Relaxed structures: In5As3S3

One point defect at a time was put into In5As3S3: S vacancy (2-fold site); As vacancy (site 2 of 2); In vacancy (next to 3 As and 1 S). The perfect cell has 33 atoms. Its lattice was held, and the atoms relaxed.

In5As3S3 (Pm), relaxed in r2SCAN+rVV10:
{"group": "Pm", "cell": {"a": 4.169, "b": 12.456, "c": 5.927, "beta": 90.0}, "sites": [["As", "1a", 0.5, 0, 0.2647], ["As", "2c", 0, 0.1779, 0.7681], ["In", "1a", 0.0001, 0, 0.0014], ["In", "2c", 0.0001, 0.3484, 0.0288], ["In", "2c", 0.5, 0.1768, 0.5066], ["S", "1b", 0.9996, 0.5, 0.7789], ["S", "2c", 0.5, 0.346, 0.2789]]}

A neutral S vacancy (2-fold site) in In5As3S3 (Pm), 33-atom cell, relaxed in r2SCAN:
32
Lattice="-4.1935 0 -5.9969 8.3865 0 -5.9966 0 -12.5291 0" pbc="T T T"
In 4.199 -7.768 -11.797
In 4.199 -4.761 -11.797
As 2.102 0 -10.447
S 2.071 -8.226 -10.342
S 2.071 -4.303 -10.342
In 2.113 -10.331 -8.987
In 2.113 -2.198 -8.987
In 6.329 -10.314 -8.926
In 6.329 -2.215 -8.926
As 0.003 -10.319 -7.433
As 4.192 -10.319 -7.406
As 0.003 -2.21 -7.433
As 4.192 -2.21 -7.406
S -0.21 -6.265 -7.274
S 4.372 -6.265 -7.265
In -4.166 0 -5.992
In 0 0 -5.998
In 4.163 0 -5.972
In -0.009 -8.206 -5.855
In -0.009 -4.323 -5.855
In 4.198 -8.2 -5.833
In 4.198 -4.329 -5.833
S 2.086 -8.233 -4.386
S 2.086 -4.296 -4.386
As -2.073 0 -4.392
As 2.067 0 -4.387
S -2.061 -8.237 -4.344
S -2.061 -4.293 -4.344
In 2.048 -10.306 -2.937
In 2.048 -2.223 -2.937
As 0.004 -10.129 -1.305
As 0.004 -2.4 -1.305

A neutral S vacancy (2-fold site) in In5As3S3 (Pm), 33-atom cell, relaxed in PBEsol:
32
Lattice="-4.169 0 -5.964 8.3357 0 -5.9624 0 -12.4664 0" pbc="T T T"
In 4.173 -7.724 -11.722
In 4.173 -4.742 -11.722
As 2.088 0 -10.396
S 2.054 -8.15 -10.264
S 2.054 -4.317 -10.264
In 2.099 -10.27 -8.949
In 2.099 -2.197 -8.949
As 0.001 -10.26 -7.396
As 4.166 -10.263 -7.367
As 0.001 -2.206 -7.396
As 4.166 -2.203 -7.367
S -0.227 -6.233 -7.252
S 4.371 -6.233 -7.244
In -4.138 0 -5.973
In -0.001 0 -5.977
In 4.131 0 -5.946
In -0.011 -8.157 -5.819
In 4.174 -8.152 -5.8
In -0.011 -4.309 -5.819
In 4.174 -4.314 -5.8
As -2.06 0 -4.369
As 2.049 0 -4.36
S -2.046 -8.163 -4.298
S 2.074 -8.156 -4.349
S -2.046 -4.303 -4.298
S 2.074 -4.31 -4.349
In -2.04 -10.254 -2.919
In 2.031 -10.24 -2.93
In -2.04 -2.213 -2.919
In 2.031 -2.226 -2.93
As 0.004 -10.068 -1.289
As 0.004 -2.398 -1.289

A neutral S vacancy (2-fold site) in In5As3S3 (Pm), 33-atom cell, relaxed in r2SCAN+rVV10:
32
Lattice="-4.1693 0 -5.9267 8.3385 0 -5.9266 0 -12.4562 0" pbc="T T T"
In 4.177 -7.709 -11.673
In 4.177 -4.747 -11.673
As 2.091 0 -10.321
S 2.061 -8.128 -10.2
S 2.061 -4.329 -10.2
In 2.102 -10.253 -8.891
In 2.102 -2.203 -8.891
In 6.293 -10.239 -8.823
In 6.293 -2.217 -8.823
As 0.005 -10.251 -7.342
As 4.166 -10.251 -7.311
S -0.218 -6.228 -7.251
As 0.005 -2.205 -7.342
As 4.166 -2.205 -7.311
S 4.345 -6.228 -7.241
In -4.139 0 -5.924
In 0 0 -5.933
In 4.135 0 -5.902
In -0.01 -8.136 -5.792
In 4.175 -8.129 -5.766
In -0.01 -4.32 -5.792
In 4.175 -4.328 -5.766
S -2.047 -8.144 -4.271
S 2.071 -8.133 -4.314
S -2.047 -4.312 -4.271
S 2.071 -4.323 -4.314
As -2.059 0 -4.33
As 2.051 0 -4.323
In 2.037 -10.226 -2.906
In 2.037 -2.23 -2.906
As 0.005 -10.061 -1.279
As 0.005 -2.395 -1.279

A neutral As vacancy (site 2 of 2) in In5As3S3 (Pm), 33-atom cell, relaxed in r2SCAN:
32
Lattice="-4.1935 0 -5.9969 8.3865 0 -5.9966 0 -12.5291 0" pbc="T T T"
In 4.148 -12.485 -11.96
In 4.16 -4.343 -11.898
S 2.139 -8.281 -10.488
S 2.047 -4.307 -10.436
In 2.042 -2.196 -9.071
In 1.741 -10.291 -8.998
In 6.27 -2.225 -8.975
In 6.315 -10.432 -8.827
As 4 -10.34 -7.486
As 4.123 -2.235 -7.487
As -0.066 -2.143 -7.512
S 4.116 -6.294 -7.319
S 0.091 -6.461 -6.97
In -0.158 -12.327 -6.16
In 4.074 -0.027 -6.051
In -4.109 -8.262 -5.912
In 4.206 -8.229 -5.896
In 4.136 -4.348 -5.912
In -0.05 -4.249 -5.948
In 0.192 -7.723 -4.952
As 6.185 -12.507 -4.488
As 1.983 -12.418 -4.488
S -2.115 -4.28 -4.427
S 2.027 -4.241 -4.432
As -2.135 -0.011 -4.411
S -2.093 -8.325 -4.217
S 2.385 -8.401 -4.066
In 2.005 -2.124 -3.08
In 2.793 -10.599 -2.627
As 0.248 -10.366 -1.484
As -0.026 -2.188 -1.417
S 0.127 -6.295 -1.32

A neutral As vacancy (site 2 of 2) in In5As3S3 (Pm), 33-atom cell, relaxed in PBEsol:
32
Lattice="-4.169 0 -5.964 8.3357 0 -5.9624 0 -12.4664 0" pbc="T T T"
In 4.129 -4.329 -11.845
S 2.13 -8.222 -10.401
S 2.033 -4.329 -10.372
In 2.029 -2.207 -9.04
In 1.73 -10.246 -8.945
In 6.233 -2.213 -8.949
In 6.272 -10.367 -8.783
As 4.099 -2.234 -7.457
As -0.07 -2.128 -7.482
As 3.97 -10.29 -7.435
S 4.08 -6.282 -7.29
S 0.111 -6.445 -6.919
In -0.158 -12.241 -6.17
In 4.042 -0.039 -6.024
In 8.288 -12.414 -5.943
In -4.074 -8.219 -5.865
In 4.108 -4.34 -5.883
In -0.058 -4.231 -5.917
In 4.18 -8.192 -5.838
In 0.193 -7.663 -4.872
As 6.143 -12.449 -4.466
As 1.953 -12.343 -4.476
As -2.114 -12.464 -4.405
S -2.11 -4.285 -4.397
S 2.008 -4.239 -4.402
S -2.105 -8.225 -4.136
S 2.397 -8.327 -3.981
In 1.987 -2.114 -3.084
In 2.783 -10.546 -2.623
As 0.257 -10.305 -1.489
As -0.03 -2.174 -1.415
S 0.15 -6.274 -1.336

A neutral As vacancy (site 2 of 2) in In5As3S3 (Pm), 33-atom cell, relaxed in r2SCAN+rVV10:
32
Lattice="-4.1693 0 -5.9267 8.3385 0 -5.9266 0 -12.4562 0" pbc="T T T"
In 4.13 -4.343 -11.761
S 2.135 -8.178 -10.345
S 2.03 -4.333 -10.289
In 2.026 -2.197 -8.972
In 1.72 -10.198 -8.879
In 6.236 -2.238 -8.879
In 6.274 -10.366 -8.728
As 3.972 -10.273 -7.393
As 4.099 -2.231 -7.397
As -0.069 -2.125 -7.416
S 4.098 -6.257 -7.292
S 0.103 -6.457 -6.927
In -0.156 -12.221 -6.106
In 4.048 -0.029 -5.98
In 8.288 -12.407 -5.893
In -0.054 -4.251 -5.897
In -4.08 -8.2 -5.847
In 4.19 -8.161 -5.83
In 4.109 -4.344 -5.844
In 0.196 -7.662 -4.871
As 6.145 -12.421 -4.421
As 1.963 -12.332 -4.429
S -2.103 -4.315 -4.36
S 2.009 -4.258 -4.364
As -2.118 -0.019 -4.361
S -2.095 -8.233 -4.138
S 2.395 -8.309 -3.981
In 1.988 -2.121 -3.052
In 2.793 -10.518 -2.583
As 0.252 -10.298 -1.475
S 0.127 -6.262 -1.366
As -0.029 -2.183 -1.389

A neutral In vacancy (next to 3 As and 1 S) in In5As3S3 (Pm), 33-atom cell, spin-polarized, relaxed in r2SCAN:
32
Lattice="-4.1935 0 -5.9969 8.3865 0 -5.9966 0 -12.5291 0" pbc="T T T"
In 4.199 -12.357 -11.907
In 4.247 -8.256 -11.815
In 4.242 -4.295 -11.841
As 2.058 -12.491 -10.392
S 2.114 -8.31 -10.327
S 2.138 -4.261 -10.342
In 2.111 -2.168 -8.964
In 1.958 -10.338 -8.858
In 6.313 -2.138 -8.929
As -0.447 -10.352 -7.714
As 4.286 -10.357 -7.57
As 4.2 -2.261 -7.385
As 0.013 -2.162 -7.397
S 0.2 -6.344 -7.051
S 3.835 -6.405 -6.91
In 4.241 -12.497 -6.089
In -0.047 -12.384 -6.132
In -0.094 -8.477 -5.923
In 4.226 -8.485 -5.752
In -0.038 -4.316 -5.777
In 4.195 -4.341 -5.725
As 2.086 -11.932 -4.633
S 2.056 -9.586 -4.512
As -2.032 -12.511 -4.412
S 2.059 -3.763 -4.39
S -2.039 -8.241 -4.31
S -2.101 -4.255 -4.301
In -1.844 -10.334 -2.938
In 2.074 -1.744 -2.858
As 0.337 -10.292 -1.459
As -0.013 -2.077 -1.323
S -0.023 -6.266 -1.21

A neutral In vacancy (next to 3 As and 1 S) in In5As3S3 (Pm), 33-atom cell, spin-polarized, relaxed in PBEsol:
32
Lattice="-4.169 0 -5.964 8.3357 0 -5.9624 0 -12.4664 0" pbc="T T T"
In 4.173 -12.248 -11.873
In 4.23 -8.255 -11.785
In 4.194 -4.305 -11.747
As 2.037 -12.414 -10.349
S 2.111 -8.259 -10.287
S 2.109 -4.287 -10.246
In 2.104 -2.156 -8.94
In 6.256 -2.123 -8.897
In 1.924 -10.274 -8.807
As -0.519 -10.311 -7.73
As 4.248 -10.307 -7.536
As 4.161 -2.22 -7.332
As 0.059 -2.141 -7.306
S 0.265 -6.317 -7.021
S 3.825 -6.353 -6.931
In 0.01 -12.271 -6.087
In 4.145 -12.408 -6.014
In -0.088 -8.452 -5.914
In 4.204 -8.419 -5.746
In -0.06 -4.319 -5.732
In 4.184 -4.316 -5.712
As 2.059 -11.787 -4.479
S 2.035 -9.44 -4.479
As -2.017 -12.448 -4.413
S 2.052 -3.778 -4.366
S -2.028 -8.201 -4.3
S -2.103 -4.272 -4.244
In -1.82 -10.289 -2.921
In 2.06 -1.881 -2.744
As 0.426 -10.247 -1.543
As -0.064 -2.077 -1.274
S -0.013 -6.243 -1.22

A neutral In vacancy (next to 3 As and 1 S) in In5As3S3 (Pm), 33-atom cell, spin-polarized, relaxed in r2SCAN+rVV10:
32
Lattice="-4.1693 0 -5.9267 8.3385 0 -5.9266 0 -12.4562 0" pbc="T T T"
In 4.178 -12.269 -11.759
In 4.235 -8.202 -11.682
In 4.218 -4.299 -11.699
As 2.046 -12.414 -10.256
S 2.107 -8.216 -10.191
S 2.127 -4.294 -10.191
In 2.1 -2.176 -8.863
In 6.275 -2.147 -8.818
In 1.936 -10.256 -8.745
As -0.487 -10.294 -7.64
As 4.273 -10.288 -7.489
As 4.171 -2.253 -7.28
As 0.008 -2.161 -7.308
S 0.194 -6.306 -7.038
S 3.812 -6.36 -6.891
In -0.039 -12.313 -6.063
In 4.212 -12.417 -6.012
In -0.101 -8.414 -5.867
In 4.207 -8.412 -5.692
In -0.048 -4.315 -5.711
In 4.167 -4.336 -5.647
As 2.072 -11.836 -4.556
S 2.03 -9.484 -4.463
As -2.011 -12.444 -4.348
S 2.035 -3.772 -4.314
S -2.018 -8.144 -4.236
S -2.093 -4.286 -4.217
In -1.805 -10.258 -2.901
In 2.048 -1.727 -2.826
As 0.394 -10.23 -1.459
S -0.026 -6.236 -1.251
As -0.018 -2.071 -1.282
